Relaxed structures from a DFT study of H2S adsorbed on Si(100)-(2×1), with one H on each dimer atom

They can include metastable forms and reference structures, such as a clean host or a free molecule. Learned potentials proposed many of the starting structures, and made any amorphous part.

A slab (H26SSi56), relaxed in r2SCAN+rVV10 with the first 32 atoms held:
83
Lattice="10.8715 0 0 0 10.8715 0 0 0 27" pbc="T T F"
H 0.806 0.806 5.006
H 6.239 0.804 5
H 1.912 1.912 5.006
H 7.35 1.914 5
H 3.524 3.524 5.006
H 8.957 3.522 5
H 4.63 4.63 5.006
H 10.068 4.632 5
H 0.804 6.239 5
H 6.242 6.242 5.006
H 7.348 7.348 5.006
H 1.914 7.35 5
H 3.522 8.957 5
H 8.959 8.959 5.006
H 4.632 10.068 5
H 10.066 10.066 5.006
Si 0 0 5.928
Si 5.436 0 5.928
Si 2.718 2.718 5.928
Si 8.154 2.718 5.928
Si 0 5.436 5.928
Si 5.436 5.436 5.928
Si 2.718 8.154 5.928
Si 8.154 8.154 5.928
Si 4.077 1.359 7.287
Si 9.513 1.359 7.287
Si 1.359 4.077 7.287
Si 6.795 4.077 7.287
Si 4.077 6.795 7.287
Si 9.513 6.795 7.287
Si 1.359 9.513 7.287
Si 6.795 9.513 7.287
Si 8.132 0.023 8.643
Si 5.458 2.696 8.643
Si 10.849 2.739 8.643
Si 8.175 5.414 8.643
Si 2.696 5.461 8.644
Si 0.026 8.131 8.644
Si 5.411 8.177 8.644
Si 2.741 10.847 8.644
Si 1.358 1.355 9.918
Si 4.078 4.081 9.917
Si 6.79 6.793 9.918
Si 9.516 9.514 9.917
Si 6.792 1.356 10.081
Si 9.514 4.078 10.08
Si 1.367 6.803 10.086
Si 4.072 9.508 10.088
Si 2.719 2.717 11.226
Si 5.43 5.441 11.242
Si 8.153 8.154 11.226
Si 0.005 10.865 11.242
Si 8.152 2.716 11.475
Si 0.006 5.441 11.474
Si 2.72 8.156 11.507
Si 5.431 10.867 11.483
Si 9.584 1.285 12.716
Si 3.997 1.435 12.72
Si 1.436 4.005 12.711
Si 6.721 4.147 12.716
Si 9.441 6.872 12.711
Si 6.87 9.433 12.72
Si 4.156 6.721 12.754
Si 1.285 9.592 12.754
Si 2.196 0.537 13.945
Si 0.493 2.23 13.93
Si 4.936 3.215 13.937
Si 3.229 4.911 13.941
Si 7.666 5.928 13.929
Si 5.973 7.632 13.945
Si 10.347 8.665 13.941
Si 8.652 10.371 13.937
H 0.117 2.612 15.324
H 5.311 2.837 15.332
H 2.839 5.239 15.344
H 8.048 5.553 15.324
H 10.675 8.274 15.344
H 8.273 10.746 15.332
H 2.564 0.228 15.358
H 5.665 8 15.358
S 3.049 8.482 16.162
H 3.139 7.198 16.547
H 1.765 8.564 16.548

A slab (H26SSi56), relaxed in r2SCAN+rVV10 with the first 32 atoms held:
83
Lattice="10.8715 0 0 0 10.8715 0 0 0 27" pbc="T T F"
H 0.806 0.806 5.006
H 6.239 0.804 5
H 1.912 1.912 5.006
H 7.35 1.914 5
H 3.524 3.524 5.006
H 8.957 3.522 5
H 4.63 4.63 5.006
H 10.068 4.632 5
H 0.804 6.239 5
H 6.242 6.242 5.006
H 7.348 7.348 5.006
H 1.914 7.35 5
H 3.522 8.957 5
H 8.959 8.959 5.006
H 4.632 10.068 5
H 10.066 10.066 5.006
Si 0 0 5.928
Si 5.436 0 5.928
Si 2.718 2.718 5.928
Si 8.154 2.718 5.928
Si 0 5.436 5.928
Si 5.436 5.436 5.928
Si 2.718 8.154 5.928
Si 8.154 8.154 5.928
Si 4.077 1.359 7.287
Si 9.513 1.359 7.287
Si 1.359 4.077 7.287
Si 6.795 4.077 7.287
Si 4.077 6.795 7.287
Si 9.513 6.795 7.287
Si 1.359 9.513 7.287
Si 6.795 9.513 7.287
Si 8.132 0.023 8.643
Si 5.459 2.697 8.643
Si 10.849 2.74 8.643
Si 8.176 5.413 8.643
Si 2.695 5.462 8.644
Si 0.025 8.131 8.644
Si 5.411 8.177 8.643
Si 2.741 10.846 8.644
Si 1.358 1.355 9.917
Si 4.079 4.082 9.917
Si 6.791 6.794 9.918
Si 9.517 9.514 9.918
Si 6.794 1.359 10.081
Si 9.515 4.079 10.081
Si 1.364 6.8 10.088
Si 4.071 9.506 10.086
Si 2.718 2.718 11.223
Si 5.429 5.443 11.243
Si 8.154 8.154 11.226
Si 0.006 10.867 11.242
Si 8.155 2.719 11.477
Si 0.004 5.44 11.481
Si 2.716 8.153 11.505
Si 5.432 10.867 11.476
Si 9.588 1.287 12.719
Si 3.998 1.431 12.711
Si 1.438 3.999 12.715
Si 6.723 4.152 12.718
Si 9.437 6.874 12.718
Si 6.869 9.436 12.714
Si 4.15 6.718 12.754
Si 1.284 9.591 12.752
Si 2.211 0.526 13.947
Si 0.503 2.22 13.936
Si 4.941 3.208 13.929
Si 3.236 4.9 13.941
Si 7.655 5.938 13.937
Si 5.959 7.645 13.944
Si 10.342 8.672 13.942
Si 8.647 10.375 13.933
H 2.6 0.198 15.348
H 0.126 2.604 15.329
H 5.314 2.827 15.325
H 8.035 5.563 15.332
H 5.628 8.036 15.346
H 8.266 10.749 15.328
H 2.861 5.208 15.351
H 10.658 8.297 15.352
S 2.507 8.171 16.279
H 1.752 7.077 16.458
H 3.615 7.533 16.692
